Relaxed crystal structures

CoBe3 (Immm), relaxed in r2SCAN:
{"group": "Immm", "cell": {"a": 2.664, "b": 3.434, "c": 7.099}, "sites": [["Co", "2a", 0, 0, 0], ["Be", "2c", 0.5, 0.5, 0], ["Be", "4j", 0.5, 0, 0.2502]]}
